Relaxed structures: P63/mmc InSe(0001) on P-3m1 La2O3(0001)

1 cell of InSe(0001) on 1 of La2O3(0001), with [2-1-10] along [11-20]; the film is strained by −2.5% and −2.5% in the plane and +1.7% along its normal. The learned potential PET-MAD placed the film on the substrate, for up to three pairs of terminations. DFT then relaxed up to 6 Å on each side of the interface, with the rest of the substrate held and the rest of the film rigid, and the same atoms of each slab alone.

The interface (6 In, 6 La, 9 O and 6 Se atoms), relaxed in r2SCAN+rVV10:
27
Lattice="3.9241 0 0 -1.9621 3.3984 0 0 0 56" pbc="T T F"
O -0.001 2.262 7.078
La 1.959 1.127 7.706
O 0.003 0.007 9.241
La -0.003 2.263 10.735
O 1.964 1.134 11.408
O 0 2.266 13.174
La 1.962 1.133 13.832
O 0 0 15.323
La 0 2.266 16.814
O 1.962 1.133 17.472
O 0 2.267 19.254
La 1.962 1.134 19.914
O 0.001 0.002 21.396
La -0.002 2.272 22.9
O 1.962 1.138 23.517
Se 0.007 2.293 26.306
In 1.969 1.16 27.609
In 1.97 1.164 30.39
Se 0.008 2.297 31.709
Se 1.97 1.164 34.873
In 0.008 2.297 36.197
In 0.008 2.297 38.984
Se 1.97 1.164 40.308
Se 0.009 2.297 43.473
In 1.971 1.164 44.797
In 1.977 1.171 47.581
Se 0.015 2.301 48.905

The strained slab of P63/mmc InSe(0001) alone (6 In and 6 Se atoms), relaxed in r2SCAN+rVV10:
12
Lattice="3.9241 0 0 -1.9621 3.3984 0 0 0 35.84" pbc="T T F"
Se 0.016 2.31 6.607
In 1.977 1.177 7.931
In 1.973 1.172 10.716
Se 0.011 2.305 12.037
Se 1.973 1.173 15.201
In 0.011 2.305 16.525
In 0.011 2.306 19.312
Se 1.973 1.173 20.637
Se 0.012 2.305 23.801
In 1.974 1.173 25.125
In 1.979 1.179 27.91
Se 0.018 2.31 29.233
